Relaxed structures from a DFT study of an O vacancy near the interface of orthorhombic Hf0.5Zr0.5O2(100) on amorphous SiO2

They can include metastable forms and reference structures, such as a clean host or a free molecule. Learned potentials proposed many of the starting structures, and made any amorphous part.

A periodic cell (Hf25O173Si37Zr25, charge -2), relaxed in r2SCAN:
260
Lattice="11.3069 0 0 0.0483 11.343 0 0 0 25.8547" pbc="T T T"
O 9.682 7.985 0.002
O 11.186 10.262 0.033
O 6.729 1.057 0.131
O 9.304 1.856 0.242
O 2.872 6.005 0.153
O 4.934 7.653 0.244
O 0.347 6.785 0.302
O 7.257 8.846 0.257
O 4.89 4.13 0.373
O 2.441 10.925 0.38
Zr 9.102 4.117 0.941
Zr 2.407 1.845 0.97
Hf 1.091 4.981 0.969
Hf 3.55 9.317 1.104
Zr 11.287 8.602 1.204
Hf 5.903 2.779 1.34
Zr 4.637 5.833 1.31
Zr 6.829 10.703 1.289
Hf 10.453 0.611 1.444
Hf 8.222 7.399 1.406
O 8.793 10.74 1.731
O 4.246 1.601 1.767
O 10.905 3.677 1.811
O 6.59 6.2 1.843
O 1.855 8.44 1.874
O 7.674 3.321 2.404
O 2.011 3.415 2.422
O 5.309 10.085 2.412
O 0.928 1.092 2.465
O 3.172 5.588 2.65
O 8.886 5.612 2.571
O 9.9 7.93 2.564
O 6.473 1.028 2.723
O 4.145 7.92 2.677
O 11.026 10.24 2.689
O 0.677 6.124 2.92
O 5.27 4.05 2.968
O 7.474 8.676 2.961
O 3 10.722 3.019
O 9.769 1.623 3.093
Zr 4.594 0.517 3.639
Zr 0.244 2.86 3.63
Zr 2.411 7.336 3.649
Zr 7.052 5.127 3.658
Zr 9.263 9.7 3.75
Hf 7.934 1.817 4.027
Hf 3.414 4.089 4.023
Hf 10.29 6.308 4.032
Hf 5.644 8.597 3.988
Hf 1.247 10.889 4.003
O 3.471 1.997 4.43
O 10.306 4.242 4.494
O 5.809 6.533 4.451
O 1.231 8.802 4.492
O 8.069 11.104 4.509
O 0.488 1.295 5.043
O 7.276 3.564 5.043
O 5.044 10.346 5.036
O 2.741 5.823 5.119
O 9.556 8.101 5.068
O 1.657 3.574 5.2
O 8.46 5.838 5.221
O 6.161 1.303 5.303
O 3.937 8.087 5.28
O 10.71 10.39 5.282
O 9.148 2.014 5.744
O 4.668 4.26 5.694
O 0.175 6.532 5.706
O 6.95 8.814 5.673
O 2.455 11.087 5.717
Zr 2.279 1.826 6.304
Zr 9.093 4.09 6.321
Zr 4.558 6.356 6.317
Zr 0.063 8.647 6.314
Zr 6.827 10.903 6.316
Hf 8.114 7.44 6.63
Hf 10.348 0.643 6.654
Hf 5.835 2.885 6.666
Hf 1.353 5.148 6.674
Hf 3.616 9.687 6.655
O 4.12 1.729 7.139
O 10.936 3.983 7.138
O 6.416 6.248 7.103
O 1.912 8.532 7.125
O 8.671 10.816 7.155
O 0.818 1.152 7.642
O 7.607 3.441 7.707
O 3.131 5.673 7.693
O 9.893 7.961 7.663
O 5.381 10.229 7.661
O 6.487 1.163 7.935
O 1.993 3.41 7.874
O 8.763 5.707 7.855
O 4.251 7.985 7.897
O 11.043 10.243 7.861
O 7.497 8.561 8.34
O 9.73 1.74 8.395
O 5.225 3.968 8.397
O 0.736 6.262 8.35
O 3.018 10.813 8.389
Zr 6.931 5.235 8.95
Zr 2.488 7.432 8.942
Zr 9.224 9.755 8.927
Zr 4.69 0.676 8.983
Zr 0.187 2.892 8.973
Hf 10.207 6.41 9.239
Hf 7.89 1.935 9.329
Hf 5.682 8.705 9.32
Hf 1.194 10.889 9.265
Hf 3.404 4.051 9.366
O 5.677 6.614 9.7
O 1.203 8.788 9.675
O 10.243 4.343 9.773
O 3.471 2.01 9.9
O 8.18 11.249 9.919
O 0.556 1.271 10.211
O 2.742 5.84 10.274
O 9.585 8.159 10.259
O 5.105 10.469 10.254
O 7.264 3.728 10.403
O 8.405 5.983 10.443
O 10.687 10.396 10.409
O 1.546 3.603 10.492
O 6.126 1.475 10.592
O 3.873 8.227 10.608
O 6.963 8.918 10.972
O 9.046 2.184 11.052
O 4.635 4.295 11.073
O 11.325 6.522 11.056
O 2.222 10.88 11.183
Zr 9.062 4.255 11.532
Zr 4.426 6.425 11.509
Zr 0.124 8.681 11.473
Zr 2.126 1.7 11.669
Zr 6.671 10.967 11.653
Hf 9.857 0.448 11.762
Hf 8.232 7.573 11.88
Hf 1.198 5.138 11.968
Hf 5.934 3.082 12.121
O 6.383 6.361 12.193
O 10.876 3.849 12.423
O 1.792 8.34 12.379
Hf 3.307 9.603 12.375
O 8.378 10.96 12.589
O 2.926 5.96 12.846
O 9.888 8.272 12.912
O 3.476 0.946 13.031
O 2.257 3.411 12.973
O 8.825 5.834 13.03
O 10.987 10.448 13.014
O 6.096 1.27 13.105
Si 11.119 2.272 13.096
O 5.185 10.381 13.138
O 7.518 3.817 13.236
O 4.632 7.734 13.271
Si 6.117 7.215 13.62
O 7.309 8.259 13.587
O 4.744 3.503 13.674
Si 4.826 0.514 13.81
O 0.741 5.827 13.85
Si 10.331 9.378 14.044
Si 7.863 5.154 14.17
Si 3.244 3.571 14.267
O 2.716 9.888 14.286
Si 2.222 6.148 14.364
O 0.16 2.591 14.675
O 6.535 6.002 14.663
O 0.271 8.796 14.884
O 2.948 4.92 15.13
O 9.18 9.661 15.154
O 2.452 7.452 15.278
Si 1.846 8.958 15.258
O 4.841 0.707 15.439
O 2.961 2.418 15.397
O 8.739 4.97 15.524
O 0.369 0.283 15.999
Si 11.225 1.836 16.046
Si 4.151 1.902 16.333
O 9.633 1.802 16.416
O 9.51 7.374 16.457
O 5.148 3.179 16.58
Si 9.196 8.964 16.623
Si 9.458 5.783 16.735
O 1.74 9.553 16.797
O 10.88 5.071 17.056
O 0.68 2.691 17.208
Si 0.499 10.522 17.186
O 7.58 3.049 17.414
O 7.758 9.146 17.41
O 10.4 9.708 17.439
O 3.673 1.476 17.847
Si 8.871 2.184 17.777
Si 6.116 3.557 17.807
Si 11.216 3.827 18.054
O 8.705 5.577 18.146
O 6.167 5.133 18.222
O 0.678 0.069 18.535
O 8.405 0.849 18.555
O 9.889 3.09 18.668
Si 7.087 8.919 18.886
Si 7.411 5.818 19.043
O 5.616 2.698 19.09
O 5.472 9.028 19.181
Si 4.253 1.857 19.325
O 0.792 4.327 19.296
O 7.368 7.397 19.318
O 1.335 6.899 19.684
O 7.767 10.007 19.875
Si 8.511 0.067 19.957
O 0.646 9.384 20.017
Si 0.318 10.949 20.024
O 4.626 0.499 20.1
O 3.336 2.686 20.4
Si 1.22 5.431 20.36
O 10.076 11.127 20.35
O 7.543 5.103 20.483
O 3.127 8.713 20.47
Si 1.586 8.231 20.572
Si 4.733 8.786 20.623
O 2.679 5.12 20.958
O 1.054 0.442 21.142
O 7.936 1.01 21.12
O 5.129 4.388 21.216
Si 3.618 3.921 21.446
O 5.247 7.442 21.369
O 0.212 5.516 21.636
Si 4.693 0.163 21.687
Si 6.625 4.649 21.73
O 5.131 9.948 21.685
O 1.041 7.952 22.078
O 7.253 3.292 22.311
O 3.294 0.383 22.409
Si 7.247 1.69 22.383
O 5.748 1.099 22.474
Si 1.725 0.653 22.581
Si 0.458 6.616 22.816
O 6.525 5.786 22.882
Si 5.481 7.029 22.923
O 3.422 3.67 23.041
O 1.435 2.142 23.146
O 8.08 1.361 23.74
O 4.095 6.682 23.656
O 10.404 6.756 23.67
O 1.228 10.93 23.681
O 1.629 6.221 23.837
O 6.167 8.239 23.769
Si 2.538 2.859 24.146
Si 2.828 6.955 24.672
O 3.325 1.734 24.975
Si 7.926 1.884 25.249
O 2.664 8.485 25.158
Si 10.193 6.442 25.271
Si 5.866 8.686 25.278
Si 1.135 11.1 25.273
O 1.878 3.593 25.485
O 10.688 4.799 25.52
O 7.445 3.392 25.6
O 5.194 10.111 25.649
O 0.588 1.227 25.783
O 8.639 5.898 25.807

A periodic cell (Hf25O173Si37Zr25, charge +1, net moment 1 μB), relaxed in r2SCAN:
260
Lattice="11.3069 0 0 0.0483 11.343 0 0 0 25.8547" pbc="T T T"
O 11.186 10.268 0.035
O 6.738 1.059 0.146
O 2.875 6 0.13
O 4.952 7.653 0.219
O 9.312 1.867 0.279
O 0.353 6.769 0.29
O 7.272 8.837 0.25
O 4.883 4.104 0.395
O 2.448 10.91 0.369
Zr 2.431 1.834 0.949
Zr 9.121 4.106 0.935
Hf 1.102 4.968 0.933
Hf 3.559 9.281 1.027
Zr 11.299 8.592 1.171
Hf 5.925 2.767 1.346
Zr 4.646 5.834 1.267
Zr 6.838 10.69 1.264
Hf 10.472 0.602 1.436
Hf 8.236 7.388 1.381
O 8.806 10.734 1.74
O 4.261 1.591 1.78
O 10.925 3.685 1.834
O 6.598 6.186 1.845
O 1.868 8.436 1.866
O 7.698 3.313 2.423
O 2.038 3.405 2.444
O 5.322 10.088 2.4
O 0.94 1.089 2.481
O 9.915 7.921 2.542
O 3.211 5.583 2.643
O 8.902 5.601 2.581
O 4.169 7.915 2.648
O 6.499 1.02 2.735
O 11.05 10.226 2.685
O 0.706 6.129 2.929
O 5.297 4.019 3.003
O 7.49 8.666 2.958
O 3.013 10.731 3.048
O 9.799 1.613 3.118
Zr 4.607 0.51 3.612
Zr 0.275 2.852 3.615
Zr 7.064 5.111 3.635
Zr 2.43 7.329 3.603
Zr 9.274 9.694 3.707
Hf 5.653 8.593 3.946
Hf 7.962 1.808 4.011
Hf 3.437 4.082 4.007
Hf 10.31 6.303 4.002
Hf 1.26 10.889 3.987
O 3.498 1.988 4.474
O 10.344 4.238 4.527
O 5.835 6.529 4.468
O 1.253 8.798 4.493
O 8.092 11.096 4.516
O 9.584 8.09 5.044
O 5.071 10.338 5.027
O 0.516 1.294 5.086
O 7.314 3.552 5.061
O 2.764 5.816 5.113
O 1.683 3.565 5.232
O 8.473 5.829 5.221
O 6.178 1.294 5.318
O 3.958 8.083 5.262
O 10.716 10.393 5.276
O 4.7 4.252 5.713
O 0.185 6.52 5.717
O 6.973 8.812 5.666
O 2.468 11.088 5.74
O 9.175 2.005 5.779
Zr 2.326 1.811 6.286
Zr 9.129 4.083 6.288
Zr 4.595 6.345 6.272
Zr 0.09 8.639 6.257
Zr 6.862 10.892 6.274
Hf 10.392 0.634 6.63
Hf 5.884 2.877 6.64
Hf 8.117 7.426 6.574
Hf 3.655 9.681 6.605
Hf 1.376 5.147 6.651
O 6.444 6.24 7.135
O 1.945 8.532 7.105
O 4.152 1.745 7.202
O 10.96 3.975 7.21
O 8.7 10.842 7.161
O 9.883 7.987 7.63
O 5.408 10.234 7.648
O 0.855 1.143 7.721
O 7.641 3.445 7.725
O 3.164 5.649 7.679
O 8.828 5.686 7.848
O 11.083 10.23 7.836
O 2.014 3.39 7.907
O 4.282 7.984 7.88
O 6.565 1.155 7.955
O 0.76 6.328 8.34
O 7.501 8.566 8.332
O 5.284 3.934 8.412
O 3.05 10.797 8.388
O 9.79 1.763 8.464
Zr 9.231 9.75 8.85
Zr 4.786 0.594 8.93
Zr 0.198 2.867 8.95
Zr 6.999 5.216 8.938
Zr 2.501 7.478 8.86
Hf 10.192 6.502 9.171
Hf 1.226 10.895 9.222
Hf 3.492 4.03 9.262
Hf 5.704 8.647 9.313
Hf 7.913 2 9.352
O 5.642 6.565 9.737
O 1.251 8.844 9.664
O 3.562 1.897 9.995
O 10.681 4.518 9.961
O 8.327 11.303 10.002
O 2.721 5.796 10.176
O 9.554 8.204 10.222
O 5.125 10.419 10.246
O 10.704 10.396 10.337
O 0.527 1.259 10.43
O 8.425 6.017 10.405
O 1.72 3.452 10.503
O 7.158 3.724 10.466
O 6.192 1.425 10.611
O 3.846 8.162 10.637
O 11.312 6.729 11.014
O 6.967 8.924 10.968
O 4.556 4.258 11.091
O 9.16 2.252 11.15
O 2.308 10.894 11.163
Hf 1.1 5.159 11.369
Zr 0.11 8.744 11.434
Hf 9.783 0.399 11.548
Zr 2.308 1.604 11.526
Zr 9.034 4.281 11.488
Zr 4.386 6.336 11.495
Zr 6.648 10.934 11.691
Hf 8.214 7.593 11.882
Hf 5.977 3.045 12.1
O 6.335 6.316 12.178
O 1.725 8.398 12.392
Hf 3.33 9.504 12.359
O 10.989 4.079 12.512
O 8.365 11.045 12.598
O 2.394 5.905 12.782
O 9.814 8.519 12.829
O 8.809 5.911 13.024
O 10.909 10.766 13.02
O 3.46 0.991 13.058
O 6.076 1.245 13.128
O 5.142 10.368 13.141
O 7.536 3.822 13.238
O 1.948 3.259 13.323
O 4.513 7.541 13.295
O 4.632 3.405 13.549
O 7.19 8.26 13.55
Si 6.064 7.142 13.615
Si 4.803 0.498 13.841
Si 0.437 3.756 13.896
Si 10.245 9.612 13.997
Si 7.889 5.161 14.165
O 2.763 9.808 14.273
Si 3.292 3.507 14.37
Si 2.129 5.999 14.423
O 11.066 2.507 14.599
O 0.695 5.181 14.612
O 6.539 5.965 14.663
O 0.204 8.951 14.737
O 3.215 4.979 15.037
O 9.104 9.763 15.135
O 2.172 7.38 15.196
Si 1.76 8.959 15.194
O 4.784 0.682 15.459
O 2.93 2.425 15.516
O 8.818 4.979 15.477
O 0.323 0.301 15.958
Si 11.052 1.796 16.067
Si 4.14 1.849 16.424
O 9.462 7.424 16.381
O 9.5 1.699 16.481
O 5.119 3.144 16.588
Si 9.132 9.011 16.594
Si 9.419 5.844 16.736
O 1.673 9.539 16.727
O 0.554 2.766 17.082
O 10.833 5.162 17.139
Si 0.462 10.529 17.159
O 7.539 3.105 17.414
O 7.709 9.163 17.4
O 10.356 9.736 17.392
Si 8.776 2.192 17.838
Si 6.067 3.578 17.827
O 3.67 1.415 17.915
Si 11.155 3.861 18.061
O 8.591 5.619 18.081
O 6.073 5.153 18.221
O 0.675 0.079 18.491
O 8.271 0.895 18.634
O 9.844 3.099 18.663
Si 7.047 8.932 18.89
Si 7.33 5.835 19.033
O 5.593 2.704 19.101
O 5.438 9.062 19.188
O 0.798 4.285 19.276
O 7.309 7.407 19.317
Si 4.262 1.833 19.39
O 1.318 6.876 19.655
O 0.643 9.376 19.948
O 7.77 9.98 19.882
Si 8.486 0.049 19.99
Si 0.32 10.942 19.988
O 4.69 0.498 20.161
Si 1.216 5.409 20.338
O 10.077 11.143 20.279
O 3.319 2.656 20.434
O 7.51 5.079 20.445
Si 1.56 8.217 20.537
O 3.103 8.696 20.468
Si 4.707 8.779 20.63
O 2.675 5.107 20.936
O 1.062 0.413 21.119
O 7.945 0.934 21.202
O 5.118 4.365 21.223
O 5.236 7.423 21.348
Si 3.606 3.915 21.452
O 0.206 5.49 21.612
Si 4.708 0.138 21.746
Si 6.621 4.622 21.716
O 5.103 9.915 21.724
O 0.993 7.947 22.038
O 7.25 3.264 22.294
O 3.291 0.381 22.426
Si 7.248 1.665 22.423
Si 1.719 0.636 22.563
O 5.758 1.058 22.561
Si 0.441 6.603 22.779
O 6.534 5.766 22.862
Si 5.495 7.01 22.894
O 1.427 2.122 23.144
O 3.403 3.682 23.05
O 4.111 6.673 23.647
O 10.396 6.724 23.654
O 6.196 8.214 23.746
O 1.216 10.919 23.672
O 8.112 1.373 23.771
O 1.622 6.225 23.805
Si 2.529 2.845 24.13
Si 2.829 6.937 24.632
O 3.327 1.73 24.974
O 2.667 8.466 25.142
Si 10.199 6.426 25.249
Si 5.894 8.676 25.242
Si 7.94 1.888 25.268
Si 1.138 11.097 25.258
O 1.879 3.576 25.485
O 10.696 4.779 25.518
O 7.449 3.392 25.63
O 5.218 10.101 25.624
O 0.599 1.222 25.796
O 8.65 5.884 25.81
O 9.692 7.973 25.837

A periodic cell (Hf25O173Si37Zr25, charge +1, net moment 1 μB), relaxed in r2SCAN:
260
Lattice="11.3069 0 0 0.0483 11.343 0 0 0 25.8547" pbc="T T T"
O 11.185 10.264 0.043
O 6.731 1.051 0.169
O 2.875 5.993 0.159
O 4.951 7.636 0.216
O 7.267 8.829 0.245
O 9.305 1.868 0.295
O 0.344 6.763 0.311
O 4.87 4.092 0.415
O 2.448 10.901 0.38
Zr 9.115 4.105 0.946
Hf 1.093 4.958 0.942
Zr 2.426 1.831 0.955
Hf 3.553 9.263 1.023
Zr 11.29 8.59 1.183
Zr 4.644 5.826 1.287
Zr 6.83 10.674 1.276
Hf 10.465 0.598 1.445
Hf 5.915 2.759 1.367
Hf 8.229 7.384 1.386
O 8.799 10.727 1.748
O 4.252 1.58 1.792
O 10.919 3.673 1.839
O 6.598 6.178 1.853
O 1.86 8.432 1.875
O 7.693 3.306 2.44
O 5.308 10.081 2.406
O 0.935 1.079 2.486
O 2.031 3.398 2.454
O 8.899 5.594 2.582
O 4.165 7.903 2.641
O 9.905 7.914 2.551
O 3.213 5.574 2.667
O 11.039 10.22 2.697
O 6.489 1.009 2.756
O 0.703 6.117 2.937
O 5.292 4.009 3.019
O 7.478 8.672 2.955
O 9.79 1.603 3.129
O 3.003 10.721 3.07
Zr 4.591 0.501 3.625
Zr 0.266 2.84 3.624
Zr 7.061 5.102 3.644
Zr 2.424 7.323 3.608
Zr 9.267 9.687 3.717
Hf 5.641 8.59 3.948
Hf 7.952 1.8 4.025
Hf 3.429 4.067 4.022
Hf 10.306 6.291 4.007
Hf 1.248 10.879 3.999
O 3.488 1.976 4.486
O 10.332 4.226 4.527
O 5.82 6.526 4.464
O 1.236 8.782 4.5
O 8.092 11.087 4.536
O 9.574 8.08 5.048
O 5.062 10.332 5.043
O 0.503 1.282 5.087
O 7.301 3.544 5.072
O 2.753 5.806 5.13
O 1.677 3.549 5.248
O 8.467 5.819 5.215
O 3.937 8.082 5.249
O 6.184 1.285 5.349
O 10.71 10.378 5.3
O 4.69 4.245 5.724
O 0.175 6.505 5.728
O 6.963 8.806 5.667
O 9.166 1.995 5.788
O 2.451 11.075 5.753
Zr 2.302 1.797 6.308
Zr 9.116 4.069 6.293
Zr 4.582 6.344 6.262
Zr 0.082 8.62 6.272
Zr 6.864 10.876 6.288
Hf 10.374 0.623 6.648
Hf 8.123 7.42 6.569
Hf 3.642 9.673 6.61
Hf 5.867 2.873 6.659
Hf 1.367 5.129 6.659
O 6.433 6.227 7.106
O 1.937 8.519 7.119
O 4.143 1.73 7.198
O 10.953 3.966 7.195
O 8.69 10.825 7.196
O 9.888 7.949 7.632
O 0.83 1.132 7.709
O 7.63 3.426 7.737
O 3.16 5.644 7.706
O 5.396 10.232 7.668
O 8.779 5.68 7.833
O 4.293 7.973 7.854
O 11.051 10.212 7.877
O 6.543 1.143 7.996
O 1.997 3.389 7.951
O 7.516 8.562 8.317
O 5.253 3.948 8.43
O 0.762 6.267 8.358
O 3.039 10.801 8.398
O 9.768 1.752 8.472
Zr 4.747 0.619 8.945
Zr 6.945 5.232 8.909
Zr 2.529 7.436 8.868
Zr 9.227 9.716 8.894
Zr 0.174 2.884 8.984
Hf 10.2 6.398 9.147
Hf 1.204 10.858 9.224
Hf 3.437 4.075 9.319
Hf 5.705 8.7 9.281
Hf 7.914 1.959 9.356
O 5.685 6.606 9.683
O 1.253 8.79 9.657
O 10.294 4.355 9.828
O 3.528 1.967 9.972
O 8.341 11.306 10.007
O 9.627 8.117 10.204
O 0.535 1.23 10.333
O 2.734 5.836 10.266
O 5.135 10.451 10.266
O 7.297 3.727 10.43
O 8.403 6.005 10.411
O 10.725 10.319 10.443
O 6.173 1.471 10.638
O 1.629 3.548 10.618
O 3.9 8.202 10.553
O 7.04 8.972 10.912
O 11.317 6.528 11.02
O 4.652 4.297 11.063
O 2.316 10.884 11.144
O 9.128 2.242 11.208
Zr 0.174 8.56 11.41
Zr 2.277 1.59 11.494
Zr 9.024 4.334 11.514
Zr 4.476 6.413 11.463
Hf 9.841 0.401 11.61
Zr 6.678 10.984 11.693
Hf 1.274 5.249 11.833
Hf 8.265 7.645 11.849
Hf 5.923 3.086 12.137
O 6.414 6.439 12.162
O 1.85 8.258 12.318
Hf 3.394 9.515 12.318
O 10.889 3.949 12.465
O 8.375 11.071 12.607
O 3.003 5.838 12.843
O 9.878 8.615 12.792
O 3.491 1.063 13.005
O 8.844 5.92 13.016
O 5.164 10.437 13.12
O 6.088 1.318 13.167
O 7.484 3.911 13.217
O 4.63 7.787 13.192
O 10.895 10.935 13.186
Si 0.317 2.832 13.341
O 1.919 3.281 13.26
O 7.304 8.367 13.526
O 4.56 3.495 13.609
Si 6.13 7.305 13.577
O 0.766 5.846 13.733
Si 4.802 0.552 13.83
Si 10.321 9.65 14.02
Si 7.858 5.242 14.157
O 2.747 9.915 14.169
Si 2.228 6.149 14.315
Si 3.185 3.545 14.415
O 6.531 6.104 14.629
O 11.009 2.49 14.733
O 0.299 8.925 14.68
Si 1.853 9 15.143
O 2.842 4.92 15.181
O 2.446 7.486 15.155
O 9.193 9.748 15.177
O 4.771 0.701 15.449
O 2.87 2.375 15.486
O 8.729 5.008 15.485
O 0.359 0.261 16.012
Si 11.04 1.726 16.169
Si 4.102 1.861 16.404
O 9.515 7.403 16.381
O 9.489 1.584 16.574
O 5.045 3.19 16.558
Si 9.212 8.988 16.625
Si 9.428 5.825 16.718
O 1.778 9.532 16.687
O 10.832 5.076 17.035
O 0.533 2.677 17.198
Si 0.56 10.473 17.186
O 7.497 3.105 17.317
O 7.789 9.155 17.432
O 10.465 9.666 17.425
Si 8.7 2.194 17.847
Si 6.041 3.609 17.769
O 3.667 1.419 17.901
Si 11.108 3.841 18.066
O 8.645 5.627 18.1
O 6.105 5.185 18.162
O 0.897 11.313 18.528
O 8.088 0.97 18.686
O 9.762 3.124 18.656
Si 7.082 8.928 18.906
Si 7.353 5.833 19.017
O 5.571 2.758 19.059
O 5.466 9.065 19.181
O 0.716 4.322 19.283
O 7.327 7.4 19.333
Si 4.265 1.856 19.367
O 1.29 6.897 19.678
O 7.793 9.982 19.904
Si 8.455 0.081 19.981
Si 0.323 10.941 19.997
O 4.728 0.535 20.146
O 0.541 9.361 20.104
O 10.079 11.263 20.081
Si 1.18 5.423 20.346
O 3.305 2.658 20.413
O 7.492 5.052 20.419
O 3.083 8.738 20.41
Si 1.555 8.224 20.577
Si 4.691 8.794 20.605
O 2.643 5.097 20.922
O 0.998 0.433 21.154
O 5.095 4.365 21.212
O 7.994 0.894 21.272
O 5.186 7.434 21.341
Si 3.583 3.912 21.441
O 0.189 5.496 21.633
Si 4.702 0.157 21.727
Si 6.602 4.615 21.695
O 5.078 9.929 21.702
O 1.095 7.905 22.103
O 7.233 3.257 22.278
O 3.275 0.41 22.383
Si 7.246 1.661 22.44
Si 1.705 0.645 22.573
O 5.756 1.053 22.562
O 6.521 5.773 22.828
Si 0.462 6.581 22.815
Si 5.471 7.009 22.881
O 3.388 3.673 23.04
O 1.408 2.125 23.164
O 4.098 6.652 23.648
O 10.41 6.736 23.672
O 6.173 8.212 23.735
O 1.235 10.914 23.685
O 8.098 1.388 23.796
O 1.617 6.159 23.854
Si 2.523 2.845 24.136
Si 2.827 6.91 24.647
O 3.321 1.726 24.976
O 2.659 8.445 25.145
Si 5.887 8.665 25.239
Si 7.928 1.888 25.293
Si 10.195 6.425 25.262
Si 1.139 11.091 25.27
O 1.878 3.573 25.495
O 10.688 4.776 25.528
O 5.21 10.088 25.629
O 7.434 3.391 25.655
O 0.597 1.216 25.804
O 8.645 5.883 25.814
O 9.687 7.972 25.848
